Relaxed structures from a DFT study of the reaction O-HfCl3* + MeNH2 → O-HfCl2(NHMe)* + HCl (co-reactant's ligand exchange; following O-H* + HfCl4 → O-HfCl3* + HCl; the grafted Hf is bonded to one O and one OH of the surface) on α-cristobalite SiO2(101) with 4.9 single silanols per nm²

They can include metastable forms and reference structures, such as a clean host or a free molecule. Learned potentials proposed many of the starting structures, and made any amorphous part.

A slab (CCl2H19HfNO64Si32), relaxed in r2SCAN+rVV10 with the first 40 atoms held:
120
Lattice="12.8567 0 0 -2.0524 12.6918 0 0 0 25" pbc="T T F"
H 7.08 2.814 6
H 3.353 5.987 6
H -0.375 9.16 6
H 8.755 12.333 6
H 1.73 0.184 6.474
H 10.859 3.357 6.474
H 7.132 6.53 6.474
H 3.405 9.703 6.474
O 5.86 1.102 7.332
O 2.133 4.275 7.332
O 11.262 7.448 7.332
O 7.535 10.621 7.332
Si 6.589 2.542 7.355
Si 2.862 5.715 7.355
Si -0.866 8.888 7.355
Si 8.264 12.061 7.355
Si 2.254 0.294 7.843
O 9.266 0.518 7.774
Si 11.383 3.467 7.843
O 5.539 3.691 7.774
Si 7.656 6.64 7.843
O 1.812 6.864 7.774
Si 3.929 9.813 7.843
O 10.942 10.037 7.774
O 0 2.816 7.898
O 9.129 5.989 7.898
O 5.402 9.162 7.898
O 1.675 12.335 7.898
Si 5.232 0.017 8.345
O 2.383 1.84 8.29
Si 1.505 3.19 8.345
O 11.512 5.013 8.29
Si 10.634 6.363 8.345
O 7.785 8.186 8.29
Si 6.907 9.536 8.345
O 4.058 11.358 8.29
O 7.806 2.577 8.414
O 4.078 5.75 8.414
O 0.351 8.923 8.414
O 9.48 12.096 8.414
Si 9.106 1.72 8.853
O 10.408 2.675 8.864
Si 5.378 4.892 8.85
O 6.678 5.851 8.863
Si 1.651 8.062 8.851
O 2.951 9.023 8.863
Si 10.781 11.237 8.856
O -0.776 12.196 8.863
O 5.219 0.674 9.821
O 1.518 3.834 9.822
O 10.651 7.015 9.819
O 6.919 10.182 9.823
O 5.2 4.306 10.344
O 1.474 7.451 10.335
O 8.922 1.151 10.356
O 10.606 10.662 10.356
O 9.185 5.375 11.242
Si 4.533 0.469 11.266
O 0.056 2.195 11.259
Si 0.842 3.612 11.266
Si 9.975 6.788 11.261
O 5.431 8.574 11.27
Si 6.245 9.97 11.267
O 1.689 11.751 11.26
O 3.553 1.696 11.628
O -0.174 4.829 11.583
O 8.961 8.003 11.589
O 5.246 11.202 11.587
Si 9.408 1.385 11.885
Si 5.678 4.555 11.872
Si 1.936 7.7 11.868
Si 11.076 10.88 11.895
O 10.867 0.76 12.15
O 7.142 3.936 12.142
O 9.524 2.951 12.245
O 5.809 6.132 12.189
O 3.404 7.093 12.161
O 2.06 9.277 12.165
O -0.316 10.265 12.168
O -1.667 12.45 12.25
O 5.723 0.484 12.371
Si 12.418 1.137 12.391
O 1.996 3.65 12.395
Si 8.686 4.325 12.38
O 11.133 6.811 12.39
Si 4.95 7.484 12.377
O 7.406 9.991 12.394
Si 1.24 10.652 12.374
Si -0.399 5.947 12.737
Si 8.729 9.121 12.741
Si 5.004 12.348 12.696
O 8.34 0.613 12.84
Si 3.336 2.828 12.779
O 4.613 3.82 12.835
O 0.873 6.943 12.825
O 10.004 10.109 12.836
O 8.918 4.999 13.843
O 1.619 11.247 13.818
O -0.215 1.799 13.859
O 5.198 8.101 13.866
O 4.619 11.622 14.135
O 3.009 2.176 14.221
H 9.819 4.948 14.19
O -0.751 5.23 14.155
H 6.123 8.116 14.157
O 8.35 8.4 14.152
H 0.663 1.7 14.251
H -0.299 4.408 14.372
H 8.781 7.565 14.365
H 5.277 11.105 14.613
H 3.734 1.936 14.822
H 4.053 9.294 15.358
Hf 2.618 11.515 15.463
Cl 5.398 1.06 16.011
N 3.661 9.914 16.065
Cl 0.877 11.402 17.027
H 3.17 8.339 17.403
C 3.724 9.282 17.382
H 4.757 9.08 17.679
H 3.284 9.939 18.132
